Relaxed structures: P63/mmc BN(0001) on I4/mmm Ca2ZnN2(110)

12 cells of BN(0001) on 2 of Ca2ZnN2(110), with [11-20] along [1-10]; the film is strained by +0.7% and −3.6% in the plane and −0.7% along its normal. The learned potential PET-MAD placed the film on the substrate, for up to three pairs of terminations. DFT then relaxed up to 6 Å on each side of the interface, with the rest of the substrate held and the rest of the film rigid, and the same atoms of each slab alone.

The interface (72 B, 36 Ca, 108 N and 18 Zn atoms), relaxed in r2SCAN+rVV10:
234
Lattice="5.0392 0 0 0 12.5297 0 0 0 53.76" pbc="T T F"
Zn 2.52 6.262 6.877
Zn 0 12.527 6.877
N 5.038 1.822 6.977
Ca 2.521 2.103 6.971
Ca 0.003 4.162 6.97
N 2.513 4.436 6.978
N 2.519 8.087 6.977
Ca 0.001 8.368 6.971
Ca 2.522 10.427 6.97
N 5.032 10.701 6.978
Zn 2.521 -0.001 9.417
N 2.519 1.824 9.42
Ca 5.039 2.037 9.447
Ca 2.519 4.228 9.447
N 5.036 4.439 9.422
Zn 0.001 6.264 9.417
N 0 8.088 9.42
Ca 2.519 8.302 9.447
Ca 5.038 10.493 9.447
N 2.516 10.704 9.422
Zn 0 0 11.941
N 0 1.826 11.941
Ca 2.52 2.039 11.941
Ca 0 4.226 11.941
N 2.52 4.439 11.941
Zn 2.52 6.265 11.941
N 2.52 8.091 11.941
Ca 0 8.304 11.941
Ca 2.52 10.491 11.941
N 0 10.703 11.941
Zn 2.52 0 14.461
N 2.52 1.826 14.461
Ca 0 2.039 14.461
Ca 2.52 4.226 14.461
N 0 4.439 14.461
Zn 0 6.265 14.461
N 0 8.091 14.461
Ca 2.52 8.304 14.461
Ca 0 10.491 14.461
N 2.52 10.703 14.461
Zn 0 0 16.981
N 0 1.826 16.981
Ca 2.52 2.039 16.981
Ca 0 4.226 16.981
N 2.52 4.439 16.981
Zn 2.52 6.265 16.981
N 2.52 8.091 16.981
Ca 0 8.304 16.981
Ca 2.52 10.491 16.981
N 0 10.703 16.981
Zn 2.52 0 19.5
N 2.52 1.826 19.5
Ca 0 2.039 19.5
Ca 2.52 4.226 19.5
N 0 4.439 19.5
Zn 0 6.265 19.5
N 0 8.091 19.5
Ca 2.52 8.304 19.5
Ca 0 10.491 19.5
N 2.52 10.703 19.5
Zn 0 0 22.02
N 0 1.826 22.02
Ca 2.52 2.039 22.02
Ca 0 4.226 22.02
N 2.52 4.439 22.02
Zn 2.52 6.265 22.02
N 2.52 8.091 22.02
Ca 0 8.304 22.02
Ca 2.52 10.491 22.02
N 0 10.703 22.02
N 2.52 1.804 24.52
Ca 0 2.023 24.5
Zn 0 6.263 24.544
N -0.001 8.099 24.521
Ca 2.519 8.251 24.502
Ca 2.519 4.206 24.553
N 0 4.443 24.56
Ca 5.038 10.452 24.557
N 2.519 10.687 24.634
Zn 2.519 12.515 24.583
N 0 1.748 26.9
N 2.519 7.947 26.876
Ca 0 4.081 27.043
N 2.519 4.319 27.025
Ca 5.038 8.194 27.01
Zn 5.039 12.48 27.034
Ca 2.519 2.009 27.053
Zn 2.519 6.142 27.076
Ca 2.518 10.296 27.051
N 5.037 10.614 27.296
B 5.034 10.645 28.922
N 1.26 11.383 29.445
N 3.767 11.383 29.442
N 5.033 9.195 29.482
B 2.514 10.706 29.611
N 2.513 9.275 29.718
B 1.244 0.205 29.869
B 3.783 0.205 29.869
B 1.244 8.581 29.851
B 3.783 8.581 29.85
N 2.513 0.905 30.054
N 5.033 0.886 30.12
N 1.252 7.214 30.31
N 3.775 7.214 30.31
B 2.513 2.279 30.449
B 5.033 2.27 30.453
B 2.514 6.528 30.48
B 5.033 6.524 30.464
N 1.253 2.972 30.598
N 3.773 2.972 30.598
B 1.258 4.4 30.697
B 3.768 4.401 30.697
N 2.513 5.114 30.731
N 5.033 5.104 30.669
N 2.505 11.248 32.982
N 5.025 11.247 32.997
N 1.246 9.133 33.144
N 3.765 9.133 33.144
B 2.505 9.825 33.054
B 5.025 9.826 33.058
B 1.245 11.935 33.114
B 3.766 11.935 33.114
N 1.246 0.793 33.431
N 3.765 0.793 33.43
B 1.246 7.751 33.483
B 3.765 7.751 33.483
B 2.506 1.469 33.602
B 5.025 1.469 33.602
N 2.505 7.075 33.66
N 5.025 7.074 33.658
N 2.506 2.86 33.901
N 5.025 2.86 33.9
B 2.506 5.671 33.895
B 5.025 5.671 33.896
B 1.246 3.556 33.956
B 3.766 3.556 33.956
N 1.246 4.979 33.983
N 3.766 4.979 33.983
B 1.244 0.701 37.003
B 3.764 0.701 37.003
N 2.504 1.382 37.002
N 5.024 1.382 37.002
B 2.504 2.789 37.003
B 5.024 2.789 37.003
N 1.244 3.47 37.002
N 3.764 3.47 37.002
B 1.244 4.877 37.003
B 3.764 4.877 37.003
N 2.504 5.558 37.002
N 5.024 5.558 37.002
B 2.504 6.966 37.003
B 5.024 6.966 37.003
N 1.244 7.647 37.002
N 3.764 7.647 37.002
B 1.244 9.054 37.003
B 3.764 9.054 37.003
N 2.504 9.735 37.002
N 5.024 9.735 37.002
B 2.504 11.142 37.003
B 5.024 11.142 37.003
N 1.244 11.823 37.002
N 3.764 11.823 37.002
N 1.251 0.706 40.218
N 3.771 0.706 40.218
B 2.51 1.386 40.217
B 5.03 1.386 40.217
N 2.511 2.794 40.218
N 5.03 2.794 40.218
B 1.251 3.475 40.217
B 3.77 3.475 40.217
N 1.251 4.882 40.218
N 3.771 4.882 40.218
B 2.51 5.563 40.217
B 5.03 5.563 40.217
N 2.511 6.97 40.218
N 5.03 6.97 40.218
B 1.251 7.651 40.217
B 3.77 7.651 40.217
N 1.251 9.059 40.218
N 3.771 9.059 40.218
B 2.51 9.74 40.217
B 5.03 9.74 40.217
N 2.511 11.147 40.218
N 5.03 11.147 40.218
B 1.251 11.828 40.217
B 3.77 11.828 40.217
B 1.242 0.671 43.525
B 3.761 0.671 43.525
N 2.501 1.353 43.526
N 5.021 1.353 43.526
B 2.501 2.76 43.525
B 5.021 2.76 43.525
N 1.241 3.441 43.526
N 3.761 3.441 43.526
B 1.242 4.848 43.525
B 3.761 4.848 43.525
N 2.501 5.529 43.526
N 5.021 5.529 43.526
B 2.501 6.936 43.525
B 5.021 6.936 43.525
N 1.241 7.617 43.526
N 3.761 7.617 43.526
B 1.242 9.025 43.525
B 3.761 9.025 43.525
N 2.501 9.706 43.526
N 5.021 9.706 43.526
B 2.501 11.113 43.525
B 5.021 11.113 43.525
N 1.241 11.794 43.526
N 3.761 11.794 43.526
N 1.271 0.722 46.829
N 3.791 0.722 46.829
B 0.011 1.403 46.83
B 2.531 1.403 46.83
N 0.011 2.811 46.829
N 2.531 2.811 46.829
B 1.271 3.491 46.83
B 3.791 3.491 46.83
N 1.271 4.899 46.829
N 3.791 4.899 46.829
B 0.011 5.58 46.83
B 2.531 5.58 46.83
N 0.011 6.987 46.829
N 2.531 6.987 46.829
B 1.271 7.668 46.83
B 3.791 7.668 46.83
N 1.271 9.075 46.829
N 3.791 9.075 46.829
B 0.011 9.756 46.83
B 2.531 9.756 46.83
N 0.011 11.164 46.829
N 2.531 11.164 46.829
B 1.271 11.845 46.83
B 3.791 11.845 46.83

The strained slab of P63/mmc BN(0001) alone (72 B and 72 N atoms), relaxed in r2SCAN+rVV10:
144
Lattice="5.0392 0 0 0 12.5297 0 0 0 30.72" pbc="T T F"
B 2.503 11.335 6.727
B 5.023 11.335 6.727
N 1.244 12.04 6.687
N 3.763 12.039 6.687
B 1.243 0.922 6.907
B 3.763 0.922 6.906
N 2.501 9.916 6.894
N 5.021 9.916 6.894
N 2.503 1.61 7.053
N 5.022 1.611 7.053
B 1.242 9.239 7.089
B 3.761 9.24 7.088
B 2.503 2.978 7.46
B 5.022 2.979 7.46
N 1.241 7.868 7.488
N 3.761 7.869 7.488
N 1.243 3.655 7.654
N 3.762 3.656 7.654
B 2.501 7.184 7.65
B 5.02 7.184 7.65
B 1.242 5.071 7.844
B 3.761 5.071 7.843
N 2.501 5.774 7.883
N 5.021 5.774 7.883
N 2.505 11.166 10.236
N 5.025 11.166 10.236
B 1.245 11.864 10.237
B 3.765 11.864 10.236
N 1.245 0.752 10.338
N 3.765 0.752 10.338
B 2.505 1.431 10.5
B 5.025 1.431 10.5
B 2.504 9.774 10.53
B 5.025 9.774 10.53
N 1.245 9.099 10.703
N 3.764 9.1 10.703
N 2.506 2.811 10.841
N 5.027 2.811 10.841
B 1.247 3.497 10.966
B 3.766 3.496 10.966
B 1.246 7.709 10.999
B 3.766 7.709 10.998
N 2.506 7.024 11.123
N 5.026 7.024 11.123
N 1.247 4.905 11.161
N 3.767 4.904 11.16
B 2.507 5.603 11.173
B 5.026 5.603 11.173
B 1.236 0.754 14.232
B 3.755 0.754 14.232
N 2.495 1.435 14.231
N 5.015 1.435 14.231
B 2.495 2.842 14.232
B 5.015 2.842 14.232
N 1.236 3.523 14.231
N 3.755 3.523 14.231
B 1.236 4.93 14.232
B 3.755 4.93 14.232
N 2.495 5.611 14.231
N 5.015 5.611 14.231
B 2.495 7.019 14.232
B 5.015 7.019 14.232
N 1.236 7.7 14.231
N 3.755 7.7 14.231
B 1.236 9.107 14.232
B 3.755 9.107 14.232
N 2.495 9.788 14.231
N 5.015 9.788 14.231
B 2.495 11.195 14.232
B 5.015 11.195 14.232
N 1.236 11.876 14.231
N 3.755 11.876 14.231
N 1.242 0.759 17.446
N 3.762 0.759 17.446
B 2.502 1.44 17.446
B 5.021 1.44 17.446
N 2.502 2.847 17.446
N 5.022 2.847 17.446
B 1.242 3.528 17.446
B 3.762 3.528 17.446
N 1.242 4.935 17.446
N 3.762 4.935 17.446
B 2.502 5.616 17.446
B 5.021 5.616 17.446
N 2.502 7.024 17.446
N 5.022 7.024 17.446
B 1.242 7.704 17.446
B 3.762 7.704 17.446
N 1.242 9.112 17.446
N 3.762 9.112 17.446
B 2.502 9.793 17.446
B 5.021 9.793 17.446
N 2.502 11.2 17.446
N 5.022 11.2 17.446
B 1.242 11.881 17.446
B 3.762 11.881 17.446
B 1.233 0.725 20.754
B 3.753 0.725 20.754
N 2.493 1.406 20.754
N 5.012 1.406 20.754
B 2.493 2.813 20.754
B 5.012 2.813 20.754
N 1.233 3.494 20.754
N 3.752 3.494 20.754
B 1.233 4.901 20.754
B 3.753 4.901 20.754
N 2.493 5.582 20.754
N 5.012 5.582 20.754
B 2.493 6.989 20.754
B 5.012 6.989 20.754
N 1.233 7.67 20.754
N 3.752 7.67 20.754
B 1.233 9.078 20.754
B 3.753 9.078 20.754
N 2.493 9.759 20.754
N 5.012 9.759 20.754
B 2.493 11.166 20.754
B 5.012 11.166 20.754
N 1.233 11.847 20.754
N 3.752 11.847 20.754
N 1.263 0.775 24.057
N 3.782 0.775 24.057
B 0.003 1.456 24.059
B 2.522 1.456 24.059
N 0.003 2.864 24.057
N 2.522 2.864 24.057
B 1.263 3.545 24.059
B 3.782 3.545 24.059
N 1.263 4.952 24.057
N 3.782 4.952 24.057
B 0.003 5.633 24.059
B 2.522 5.633 24.059
N 0.003 7.04 24.057
N 2.522 7.04 24.057
B 1.263 7.721 24.059
B 3.782 7.721 24.059
N 1.263 9.128 24.057
N 3.782 9.128 24.057
B 0.003 9.809 24.059
B 2.522 9.809 24.059
N 0.003 11.217 24.057
N 2.522 11.217 24.057
B 1.263 11.898 24.059
B 3.782 11.898 24.059
